Relaxed point defects in Hf3Au4O8 (R-3m)

Each is one defect in a periodic cell, named by the atoms that it adds and removes. Nearby atoms may have rearranged, and its site needn't be the most stable one. Unless it was free, the lattice is the bulk crystal's, which may come from another functional.

Au in place of one O atom (Au17Hf12O31, charge -1), loosely relaxed in r2SCAN:
60
Lattice="-6.5169 -3.7625 6.1466 0 7.525 6.1466 -6.5169 3.7625 -6.1466" pbc="T T T"
Au -3.411 1.911 -3.07
Au -4.905 4.697 -3.064
O -8.141 4.428 -1.248
O -9.858 1.868 -1.039
O -3.397 1.892 -1.011
O -5.084 4.582 -1.022
O -6.624 7.547 -1.009
O -6.398 2.065 -0.941
Hf -6.803 5.541 -0.309
Hf -8.144 2.709 -0.049
Hf -3.285 0.015 0.101
Hf -11.447 2.857 0.106
Hf -4.939 2.903 0.316
Hf -8.248 8.45 0.304
Au -4.259 6.071 0.775
O -1.727 1.164 0.877
O -3.102 3.627 0.935
O -6.749 3.831 0.89
O -11.255 1.017 1.046
O -8.353 0.964 0.991
O -9.726 3.496 1.03
O -7.872 6.548 1.063
O -6.431 9.076 1.122
O -4.627 1.117 1.204
Au -1.652 0.901 2.876
Au -8.131 0.934 3.028
Au -5.774 4.194 3.037
Au -3.052 3.72 3.083
Au -0.123 3.736 3.071
Au -9.793 3.771 3.051
Au -8.068 6.462 3.107
Au -4.728 6.815 3.106
Au -4.859 1.106 3.247
Au -6.454 9.298 3.176
Au -1.636 6.566 3.285
O -6.416 -1.608 5.004
O -11.293 6.548 4.987
O -7.943 0.943 5.054
O -9.806 4.029 5.078
O -8.38 6.433 5.129
O -6.816 3.67 5.23
O -3.126 3.966 5.195
O -4.739 6.638 5.22
O -5.083 0.888 5.269
O -1.777 6.417 5.329
Hf -5.008 4.682 5.745
Hf -8.182 -0.937 5.832
Hf -11.508 4.816 5.932
Hf -9.825 7.522 6.097
Hf -6.579 1.927 6.258
Hf -8.193 4.693 6.296
O -5.063 3.057 7.065
O -6.494 5.454 7.088
O -9.927 5.7 7.145
O -6.624 -0.05 7.163
O -3.391 5.65 7.217
O -8.045 2.911 7.38
Au -4.915 2.898 9.081
Au -6.498 5.699 9.113
Au -3.378 5.625 9.227

Au in place of one O atom (Au17Hf12O31, charge -3), loosely relaxed in r2SCAN:
60
Lattice="-6.5169 -3.7625 6.1466 0 7.525 6.1466 -6.5169 3.7625 -6.1466" pbc="T T T"
Au -3.95 2.489 -3.075
Au -8.136 4.667 -2.89
O -6.661 1.961 -1.092
O -5.179 4.609 -1.063
O -9.715 1.884 -1.035
O -2.95 1.699 -0.907
O -8.017 4.451 -0.855
O -6.08 7.214 -0.559
Hf -4.829 2.646 -0.378
Hf -1.536 2.74 0.14
Hf -8.047 2.655 0.209
Hf -6.601 5.41 0.19
Hf -4.842 8.531 0.301
O -4.691 1.07 0.926
O -3.322 3.524 0.871
O -8.097 6.648 0.882
O -6.687 9.2 0.898
O -11.236 1.098 0.976
O -6.404 3.457 1.012
O -8.384 0.85 1.089
O -9.742 3.48 1.133
O -1.725 0.999 1.226
Au -3.834 5.829 1.174
Au -4.865 0.944 2.938
Au -5.8 5.066 2.919
Au -8.264 6.565 2.905
Au -11.539 1.214 3.04
Au -3.334 3.533 3.036
Au -4.701 7.504 3.05
Au -6.785 9.424 2.968
Au -8.208 0.769 3.119
Au -11.522 6.438 3.131
Au -9.696 9.315 3.062
Au -9.819 3.704 3.173
Au -0.547 3.98 3.201
O -8.37 6.513 4.934
O -5.005 0.855 4.968
O -6.422 3.811 5.034
O -1.831 6.455 5.041
O -6.464 -1.695 5.12
O -7.975 0.753 5.13
O -3.368 3.886 5.101
O -9.835 3.945 5.204
O -11.305 6.371 5.198
O -4.674 6.47 5.341
Hf -1.49 4.522 5.739
Hf -6.478 1.907 5.978
Hf -8.079 4.762 5.992
Hf -4.826 -0.861 6.113
Hf -9.826 7.499 6.06
Hf -3.14 7.437 6.243
Hf -4.826 4.702 6.253
O -8 2.908 7.022
O -6.365 0.066 7.065
O -9.544 5.732 7.075
O -5.149 2.837 7.229
O -6.569 5.37 7.215
O -3.103 5.49 7.18
Au -8.144 2.873 9.135
Au -6.509 5.585 9.243

Au in place of one O atom (Au17Hf12O31, charge +2, atomic moments summing to 0.9 μB), loosely relaxed in r2SCAN:
60
Lattice="-6.5169 -3.7625 6.1466 0 7.525 6.1466 -6.5169 3.7625 -6.1466" pbc="T T T"
Au -6.499 1.964 -3.055
Au -9.726 1.967 -3.044
O -3.336 1.893 -1.053
O -5.062 4.55 -1.11
O -8.066 4.695 -1.064
O -9.74 1.992 -1.015
O -6.678 2.197 -1.026
O -6.477 7.665 -1.041
Hf -6.556 5.691 -0.287
Hf -9.522 0.113 -0.083
Hf -4.998 2.77 0.021
Hf -1.712 2.774 0.14
Hf -8.227 3 0.133
Hf -8.088 8.538 0.208
Au -3.975 6.305 0.713
O -4.802 0.971 0.946
O -11.098 0.936 0.978
O -1.975 0.942 1.035
O -6.535 3.906 0.996
O -6.316 9.252 1.05
O -8.239 1.175 1.069
O -3.391 3.495 1.138
O -9.926 3.586 1.088
O -7.636 6.707 1.102
Au -9.832 -1.815 3.037
Au -5.005 0.822 2.975
Au -11.368 0.893 3
Au -1.748 0.99 3.048
Au -8.178 0.979 3.113
Au -9.799 3.746 3.118
Au -6.52 3.864 3.061
Au -4.679 6.243 3.107
Au -1.643 6.548 3.077
Au -7.833 6.61 3.137
Au -3.272 3.659 3.206
O -11.013 6.695 4.926
O -5.149 0.651 5.003
O -8.12 0.719 5.137
O -6.517 3.783 5.122
O -1.801 6.412 5.126
O -6.648 -1.78 5.237
O -9.726 3.97 5.158
O -4.797 6.302 5.201
O -8.134 6.403 5.155
O -3.098 3.902 5.264
Hf -6.559 1.816 5.907
Hf -11.385 5.038 5.897
Hf -3.358 7.496 5.996
Hf -4.975 -1.04 6.18
Hf -4.814 4.561 6.243
Hf -8.065 4.733 6.339
O -5.123 2.694 7.069
O -9.747 5.78 7.124
O -6.568 0.001 7.169
O -7.952 2.823 7.153
O -3.25 5.661 7.227
O -6.417 5.29 7.343
Au -4.801 2.782 9.062
Au -6.526 0.09 9.204
Au -6.557 5.496 9.367

Au in place of one O atom (Au17Hf12O31, charge -2, atomic moments summing to 0.8 μB), loosely relaxed in r2SCAN:
60
Lattice="-6.5169 -3.7625 6.1466 0 7.525 6.1466 -6.5169 3.7625 -6.1466" pbc="T T T"
Au -3.951 2.469 -3.06
Au -8.12 4.675 -2.914
O -6.638 1.972 -1.104
O -5.146 4.618 -1.053
O -9.72 1.873 -1.039
O -2.979 1.712 -0.941
O -8 4.46 -0.877
O -6.119 7.232 -0.613
Hf -4.826 2.65 -0.337
Hf -1.529 2.75 0.108
Hf -8.054 2.654 0.19
Hf -6.598 5.415 0.172
Hf -4.847 8.532 0.25
O -4.675 1.068 0.946
O -3.313 3.53 0.898
O -8.076 6.648 0.91
O -6.678 9.193 0.917
O -11.23 1.1 0.998
O -6.403 3.459 0.998
O -8.372 0.857 1.085
O -9.726 3.485 1.122
O -1.724 1.017 1.202
Au -3.835 5.854 1.195
Au -5.834 5.001 2.92
Au -8.239 6.565 2.931
Au -4.855 0.946 2.956
Au -3.362 3.568 3.037
Au -4.776 7.459 3.048
Au -6.766 9.426 2.974
Au -8.201 0.78 3.114
Au -11.513 1.191 3.055
Au -9.696 9.316 3.055
Au -9.812 3.701 3.16
Au -0.604 3.91 3.194
O -4.999 0.856 4.984
O -6.438 3.811 5.046
O -8.372 6.506 4.956
O -1.812 6.45 5.044
O -6.454 -1.692 5.112
O -7.975 0.763 5.125
O -3.375 3.887 5.09
O -9.838 3.94 5.189
O -11.303 6.385 5.185
O -4.67 6.486 5.329
Hf -1.51 4.522 5.768
Hf -6.472 1.907 5.987
Hf -8.089 4.754 6.009
Hf -4.825 -0.86 6.121
Hf -9.826 7.5 6.083
Hf -4.843 4.714 6.241
Hf -3.135 7.441 6.234
O -8 2.9 7.042
O -6.378 0.058 7.074
O -9.581 5.711 7.096
O -5.142 2.854 7.227
O -6.575 5.379 7.213
O -3.102 5.49 7.168
Au -8.101 2.849 9.145
Au -6.503 5.591 9.237
Au -4.99 2.709 9.269

Au in place of one O atom (Au17Hf12O31, charge -4, atomic moments summing to 0.7 μB), loosely relaxed in r2SCAN:
60
Lattice="-6.5169 -3.7625 6.1466 0 7.525 6.1466 -6.5169 3.7625 -6.1466" pbc="T T T"
Au -3.943 2.488 -3.081
Au -5.063 4.955 -3.101
Au -8.128 4.678 -2.875
O -6.687 1.911 -1.118
O -5.205 4.574 -1.062
O -9.733 1.831 -1.027
O -2.944 1.694 -0.907
O -8.017 4.445 -0.841
O -6.083 7.182 -0.587
Hf -4.856 2.618 -0.39
Hf -1.554 2.757 0.133
Hf -8.058 2.634 0.181
Hf -6.601 5.402 0.244
Hf -4.795 8.442 0.292
O -4.68 1.044 0.933
O -3.353 3.505 0.868
O -8.12 6.661 0.858
O -6.639 9.148 0.899
O -11.29 1.129 0.978
O -6.393 3.383 0.964
O -8.408 0.869 1.148
O -9.763 3.477 1.076
Au -3.871 5.809 1.138
O -1.706 1.024 1.237
Au -4.861 0.95 2.95
Au -5.986 5.089 2.934
Au -8.331 6.609 2.908
Au -3.395 3.577 3.016
Au -4.639 7.463 3.034
Au -6.77 9.355 2.955
Au -9.797 3.716 3.108
Au -9.693 9.286 3.061
Au -8.237 0.81 3.179
Au -0.572 3.987 3.18
Au -11.482 6.452 3.178
O -5.026 0.893 4.984
O -8.413 6.592 4.964
O -6.5 -1.669 5.076
O -6.367 3.761 5.095
O -3.352 3.904 5.073
O -9.778 3.974 5.128
O -1.789 6.468 5.059
O -7.978 0.803 5.191
O -11.301 6.344 5.24
O -4.624 6.476 5.321
Hf -1.463 4.516 5.722
Hf -8.039 4.79 5.917
Hf -4.835 -0.871 6.045
Hf -6.465 1.921 6.092
Hf -4.803 4.708 6.232
Hf -9.858 7.471 6.159
Hf -3.111 7.439 6.258
O -6.347 0.03 7.075
O -7.945 3.001 7.055
O -9.511 5.673 7.08
O -6.542 5.436 7.159
O -3.08 5.494 7.17
O -5.089 2.875 7.281
Au -8.138 2.906 9.148
Au -6.518 5.634 9.191

Au in place of one Hf atom (Au17Hf11O32, charge -3), relaxed in r2SCAN:
60
Lattice="-6.5169 -3.7625 6.1466 0 7.525 6.1466 -6.5169 3.7625 -6.1466" pbc="T T T"
Au -6.519 1.878 -3.068
Au -8.113 4.705 -3.07
Au -4.927 4.762 -2.991
O -9.773 2.335 -1.234
O -3.264 1.913 -0.951
O -6.464 2.097 -1.04
O -7.922 4.62 -1.048
O -5.015 4.569 -0.961
O -6.51 7.505 -1.035
Hf -11.368 2.754 -0.056
Hf -3.255 -0.002 0.008
Hf -8.192 2.766 -0.042
Hf -6.513 5.644 -0.015
Hf -4.925 2.818 0.086
Hf -1.602 2.827 0.067
O -1.809 1.019 1.046
O -9.786 3.559 1.032
O -6.53 3.792 1.037
O -8.012 6.7 0.959
O -5.118 6.663 1.044
O -4.704 1.008 1.052
O -3.259 3.545 1.065
O -6.576 9.186 1.05
O -11.457 1.25 1.182
O -8.087 1.266 1.194
Au -3.263 -1.726 2.957
Au -8.11 6.515 2.988
Au -4.925 0.94 3.083
Au -12.997 3.756 3.074
Au -9.783 3.759 3.074
Au -6.561 3.762 3.074
Au -3.261 3.762 3.071
Au -4.923 6.582 3.066
Au -8.104 1.012 3.165
Au -3.26 9.246 3.192
O -11.473 6.253 4.951
O -8.1 6.265 4.962
O -6.578 -1.666 5.094
O -5.119 0.856 5.105
O -6.536 3.729 5.11
O -9.78 3.959 5.115
O -3.257 3.979 5.076
O -4.7 6.519 5.097
O -1.812 6.509 5.108
O -8.012 0.826 5.193
Hf -4.925 4.702 6.05
Hf -1.602 4.696 6.078
Au -9.782 7.521 6.143
Hf -6.511 1.877 6.166
Hf -11.364 4.764 6.2
Hf -8.192 4.756 6.195
O -5.01 2.955 7.101
O -3.267 5.604 7.1
O -6.507 0.012 7.184
O -7.917 2.903 7.201
O -6.459 5.425 7.183
O -9.774 5.186 7.384
Au -4.934 2.75 9.127
Au -8.111 2.818 9.223
Au -6.52 5.644 9.212

Au in place of one Hf atom (Au17Hf11O32, charge -2, atomic moments summing to 1 μB), relaxed in r2SCAN:
60
Lattice="-6.5169 -3.7625 6.1466 0 7.525 6.1466 -6.5169 3.7625 -6.1466" pbc="T T T"
Au -8.111 4.729 -3.076
O -9.771 2.373 -1.231
O -3.263 1.906 -0.964
O -6.496 2.101 -1.037
O -7.934 4.635 -1.048
O -5.048 4.582 -1.016
O -6.502 7.511 -1.032
Hf -11.368 2.79 -0.07
Hf -3.256 -0.003 0.02
Hf -8.195 2.803 -0.047
Hf -4.916 2.83 0.04
Hf -1.615 2.84 0.037
Hf -6.516 5.643 -0.005
O -4.713 1.033 1.038
O -1.807 1.041 1.039
O -9.791 3.565 1.041
O -3.265 3.56 1.047
O -6.533 3.777 1.034
O -7.988 6.698 1.01
O -6.55 9.182 1.042
O -11.319 1.145 1.08
O -8.246 1.148 1.09
O -5.107 6.647 1.054
Au -3.26 -1.712 2.964
Au -11.392 0.953 3.089
Au -8.163 0.959 3.099
Au -4.927 0.962 3.07
Au -12.988 3.756 3.074
Au -9.784 3.757 3.075
Au -6.566 3.755 3.074
Au -3.26 3.766 3.066
Au -11.387 6.566 3.05
Au -8.162 6.562 3.052
Au -4.925 6.561 3.082
Au -6.52 9.403 3.076
Au -3.258 9.229 3.183
O -6.559 -1.66 5.097
O -7.984 0.834 5.142
O -5.108 0.872 5.097
O -6.537 3.737 5.114
O -9.779 3.95 5.108
O -3.255 3.967 5.085
O -11.316 6.367 5.058
O -8.243 6.37 5.06
O -4.703 6.503 5.113
O -1.809 6.496 5.122
Hf -4.912 4.691 6.08
Hf -1.609 4.687 6.102
Au -9.78 7.52 6.145
Hf -6.51 1.876 6.169
Hf -11.362 4.724 6.211
Hf -8.19 4.717 6.201
O -3.264 5.602 7.113
O -6.504 0.002 7.181
O -7.927 2.888 7.208
O -5.036 2.949 7.154
O -6.482 5.42 7.177
O -9.771 5.146 7.378
Au -8.105 2.799 9.237
Au -6.519 5.645 9.21

Au in place of one Hf atom (Au33Hf23O64, charge -1), relaxed in r2SCAN:
120
Lattice="-6.5169 -11.2875 0 -13.0337 0 0 -6.5169 -3.7625 -12.2933" pbc="T T T"
Hf -17.937 -12.23 -12.287
Hf -14.656 -12.228 -12.283
Hf -13.031 -9.41 -12.289
Hf -17.877 -6.592 -12.222
Hf -14.702 -6.595 -12.231
O -24.253 -14.001 -11.288
O -21.374 -13.997 -11.286
O -17.742 -14.011 -11.258
O -14.849 -14.01 -11.256
O -16.298 -11.506 -11.261
O -19.561 -11.286 -11.272
O -13.025 -11.293 -11.272
O -21.007 -8.352 -11.263
O -11.572 -8.355 -11.262
O -9.776 -5.642 -11.264
O -22.819 -11.501 -11.228
O -18.131 -8.402 -11.237
O -14.451 -8.4 -11.236
O -19.56 -5.86 -11.245
O -13.022 -5.863 -11.248
O -16.287 -6.159 -11.068
Au -17.87 -2.853 -9.253
Au -14.721 -2.852 -9.25
Au -19.572 -11.302 -9.235
Au -16.293 -11.303 -9.229
Au -13.013 -11.304 -9.235
Au -9.78 -11.288 -9.209
Au -17.949 -8.507 -9.205
Au -14.628 -8.508 -9.203
Au -11.396 -8.467 -9.223
Au -8.154 -8.465 -9.224
Au -13.031 -5.632 -9.212
Au -9.777 -5.648 -9.225
Au -6.522 -5.633 -9.209
Au -11.413 -2.827 -9.221
Au -8.142 -2.825 -9.219
Au -16.287 -5.827 -9.124
O -19.559 -11.301 -7.188
O -13.026 -11.3 -7.188
O -16.291 -11.098 -7.191
O -9.775 -11.08 -7.168
O -17.742 -8.574 -7.169
O -14.839 -8.575 -7.167
O -11.219 -8.576 -7.177
O -8.332 -8.574 -7.178
O -9.776 -5.645 -7.18
O -13.039 -5.425 -7.169
O -6.515 -5.427 -7.167
O -14.472 -2.93 -7.196
O -11.588 -2.925 -7.179
O -7.966 -2.926 -7.178
O -5.081 -2.933 -7.198
O -16.292 -5.613 -7.125
Hf -17.925 -10.365 -6.165
Hf -14.659 -10.365 -6.162
Hf -11.405 -10.35 -6.145
Hf -21.179 -10.349 -6.146
Hf -16.292 -7.526 -6.144
Hf -9.776 -7.526 -6.147
Hf -14.661 -4.687 -6.129
Hf -11.407 -4.702 -6.149
Hf -8.147 -4.702 -6.146
Hf -4.893 -4.688 -6.13
Hf -13.035 -1.882 -6.145
Hf -6.518 -1.883 -6.148
O -16.293 -9.441 -5.166
O -20.998 -12.125 -5.114
O -18.114 -12.12 -5.097
O -14.471 -12.121 -5.096
O -11.586 -12.128 -5.116
O -19.547 -9.626 -5.126
O -13.037 -9.628 -5.123
O -9.776 -9.407 -5.113
O -17.746 -6.477 -5.125
O -14.842 -6.476 -5.122
O -11.221 -6.477 -5.117
O -8.334 -6.477 -5.114
O -16.295 -3.954 -5.103
O -9.778 -3.972 -5.125
O -13.027 -3.752 -5.105
O -6.526 -3.751 -5.105
Au -16.292 -9.226 -3.168
Au -21.173 -12.224 -3.072
Au -19.555 -9.419 -3.084
Au -13.031 -9.418 -3.081
Au -9.778 -9.404 -3.068
Au -11.398 -6.585 -3.071
Au -8.155 -6.586 -3.068
Au -14.636 -6.542 -3.085
Au -4.921 -6.546 -3.09
Au -9.776 -3.763 -3.084
Au -6.539 -3.752 -3.058
Au -13.011 -3.746 -3.057
Au -3.258 -3.748 -3.065
Au -4.893 -0.94 -3.074
Au -17.868 -12.201 -3.042
Au -14.718 -12.2 -3.041
O -16.289 -8.894 -1.223
O -5.1 -6.654 -1.057
O -14.457 -6.648 -1.052
O -9.776 -3.551 -1.064
O -9.778 -9.409 -1.029
O -13.03 -9.188 -1.045
O -6.533 -9.192 -1.048
O -11.576 -6.698 -1.032
O -7.976 -6.696 -1.028
O -13.022 -3.759 -1.02
O -6.525 -3.767 -1.021
O -3.255 -3.544 -1.033
O -11.216 -1.056 -1.007
O -8.336 -1.054 -1.006
O -4.705 -1.042 -1.037
O -1.811 -1.037 -1.034
Hf -17.883 -8.464 -0.073
Hf -14.709 -8.454 -0.059
Hf -13.033 -5.642 -0.004
Hf -14.65 -2.819 -0.008
Hf -4.898 -2.824 -0.009
Au -9.778 -0.002 -0.001
Hf -3.261 -0.001 0.001
